Relaxed surfaces of GaGe4SiNi3 (Imm2)

Miller indices refer to the conventional cell with roughly a = 4.0 Å, b = 11.9 Å, c = 5.6 Å. A slab's termination, or an adsorbate's site, needn't be the most stable one. Unless it was free, the lattice is the bulk crystal's, which may come from another functional.

A (010) slab (3 Ga, 12 Ge, 9 Ni and 3 Si atoms), relaxed in r2SCAN:
27
Lattice="3.9593 0 0 0 5.6216 0 0 0 29.8693" pbc="T T F"
Ge 0 0.107 6.941
Ge 0 2.763 6.991
Ni 1.98 4.294 7.112
Si 1.98 0.001 8.947
Ga 1.98 2.764 8.93
Ni 0 1.31 9.061
Ge 0 2.817 10.915
Ni 1.98 4.257 10.95
Ge 0 5.616 10.981
Ge 1.98 2.811 12.941
Ge 1.98 0.005 12.994
Ni 0 1.447 12.984
Si 0 2.794 14.935
Ni 1.98 4.115 14.935
Ga 0 5.588 14.935
Ge 1.98 0.005 16.875
Ni 0 1.447 16.885
Ge 1.98 2.811 16.928
Ni 1.98 4.257 18.919
Ge 0 5.616 18.888
Ge 0 2.817 18.954
Ni 0 1.31 20.808
Si 1.98 0.001 20.922
Ga 1.98 2.764 20.939
Ni 1.98 4.294 22.757
Ge 0 0.107 22.929
Ge 0 2.763 22.878

A (031) slab (4 Ga, 16 Ge, 12 Ni and 4 Si atoms), relaxed in r2SCAN with the first 18 atoms held:
36
Lattice="3.9593 0 0 1.9796 10.3265 0 0 0 25.3864" pbc="T T F"
Ge 3.959 9.216 10.235
Si 3.959 2.278 10.263
Ge 1.98 5.712 10.323
Ni 1.98 3.367 11.032
Ni 3.959 0.048 11.103
Ni 3.959 6.917 11.125
Ge 1.98 1.159 11.901
Ga 3.959 4.578 11.888
Ge 1.98 8.04 11.906
Ge 1.98 3.48 13.48
Si 3.959 6.869 13.508
Ge 1.98 10.303 13.568
Ni 3.959 4.639 14.348
Ni 1.98 7.958 14.277
Ni 1.98 1.181 14.37
Ge 1.98 5.75 15.146
Ga 3.959 9.168 15.133
Ge 3.959 2.304 15.151
Ge 3.959 4.604 7.049
Ge 1.98 1.104 7.126
Si 1.98 8.027 7.245
Ni 3.959 9.1 7.817
Ni 3.959 2.315 7.915
Ni 1.98 5.769 7.89
Ga 3.959 0.004 8.615
Ge 1.98 3.438 8.622
Ge 3.959 6.866 8.637
Si 1.98 1.107 16.788
Ge 1.98 8.07 16.759
Ge 3.959 4.598 16.877
Ni 3.959 2.222 17.486
Ni 1.98 5.792 17.544
Ni 3.959 9.223 17.562
Ge 3.959 0.029 18.338
Ga 1.98 3.402 18.259
Ge 3.959 6.921 18.379

A (101) slab (4 Ga, 16 Ge, 12 Ni and 4 Si atoms), relaxed in r2SCAN with the first 18 atoms held:
36
Lattice="6.8812 0 0 -3.446 5.9563 0 0 0 25.3223" pbc="T T F"
Ga 1.145 1.986 10.227
Ge 4.57 3.954 10.242
Ge 1.134 5.936 10.242
Ni 2.32 4.023 10.992
Ni 5.717 1.931 11.073
Ni -1.192 5.915 11.073
Si 3.435 5.955 11.842
Ge 3.38 1.991 11.858
Ge 0.031 3.923 11.858
Ge 5.719 1.955 13.479
Ga 2.284 3.961 13.464
Ge -1.172 5.929 13.479
Ni 0.024 0.042 14.229
Ni 3.393 1.934 14.31
Ni -0.025 3.906 14.31
Si 1.138 1.974 15.079
Ge 4.519 3.966 15.095
Ge 1.17 5.898 15.095
Ge 3.439 1.999 7.025
Ge 0.008 3.978 7.025
Ga 3.425 5.938 7.11
Ni 1.178 2.043 7.827
Ni 4.562 3.945 7.873
Ni 1.131 5.924 7.873
Ge 2.275 0.016 8.581
Ge -1.125 1.977 8.581
Si 2.283 3.959 8.573
Ga 0 0.001 16.736
Ge 3.424 1.902 16.746
Ge -0.068 3.916 16.746
Ni 1.157 2.006 17.423
Ni 4.517 3.898 17.512
Ni 1.112 5.862 17.512
Si 2.276 3.947 18.057
Ge 5.722 1.919 18.303
Ge -1.204 5.913 18.303

A (051) slab (5 Ga, 20 Ge, 15 Ni and 5 Si atoms), relaxed in r2SCAN with the first 18 atoms held:
45
Lattice="3.9593 0 0 1.9796 15.2659 0 0 0 25.2706" pbc="T T F"
Ge 3.959 4.167 10.55
Ga 1.98 10.077 10.956
Ni 1.98 5.483 11.151
Ge 1.98 0.761 11.38
Ge 3.959 6.739 11.695
Ni 3.959 2.109 11.909
Si 1.98 12.659 12.052
Ge 1.98 3.373 12.433
Ni 3.959 13.887 12.572
Ge 3.959 9.342 12.745
Ga 1.98 15.252 13.151
Ni 1.98 10.659 13.347
Ge 1.98 5.937 13.575
Ge 3.959 11.914 13.89
Ni 3.959 7.285 14.104
Si 3.959 2.569 14.247
Ge 1.98 8.548 14.628
Ni 1.98 3.796 14.767
Ge 3.961 5.752 7.098
Ni 1.981 7.073 7.669
Si 1.981 2.372 7.874
Ge 3.961 8.38 8.028
Ni 3.96 3.564 8.221
Ge 1.98 14.234 8.415
Ga 1.981 4.929 8.729
Ni 1.981 0.301 8.984
Ge 3.961 10.797 9.12
Ge 3.961 1.537 9.478
Ni 1.981 12.155 9.713
Si 1.981 7.534 9.873
Ge 3.96 13.45 10.209
Ni 3.96 8.707 10.455
Ge 3.959 14.536 14.966
Ga 3.959 5.102 15.352
Ni 3.958 0.622 15.554
Ge 1.978 11.151 15.832
Ge 1.978 1.871 16.19
Ni 3.958 12.471 16.221
Si 3.958 7.686 16.488
Ge 1.978 13.762 16.786
Ni 1.979 8.939 16.92
Ge 1.979 4.342 17.191
Ga 3.958 10.275 17.435
Ni 3.958 5.692 17.629
Ge 1.978 6.945 18.192
